Relaxed crystal structures

NpSe3 (P21/m), relaxed in r2SCAN+rVV10:
{"group": "P2_1/m", "cell": {"a": 5.638, "b": 4.106, "c": 9.44, "beta": 97.5}, "sites": [["Np", "2e", 0.2172, 0.25, 0.3465], ["Se", "2e", 0.0367, 0.25, 0.8285], ["Se", "2e", 0.6248, 0.25, 0.8401], ["Se", "2e", 0.7352, 0.25, 0.4367]]}

CrTe3 (P21/c), relaxed in r2SCAN+rVV10:
{"group": "P2_1/c", "cell": {"a": 7.976, "b": 11.46, "c": 11.642, "beta": 118.61}, "sites": [["Cr", "4e", 0.0027, 0.0001, 0.1739], ["Cr", "4e", 0.0181, 0.216, 0.506], ["Te", "4e", 0.2077, 0.6164, 0.2344], ["Te", "4e", 0.2119, 0.617, 0.9042], ["Te", "4e", 0.2169, 0.5938, 0.5701], ["Te", "4e", 0.2589, 0.174, 0.9323], ["Te", "4e", 0.2591, 0.1777, 0.2393], ["Te", "4e", 0.3037, 0.0524, 0.6004]]}
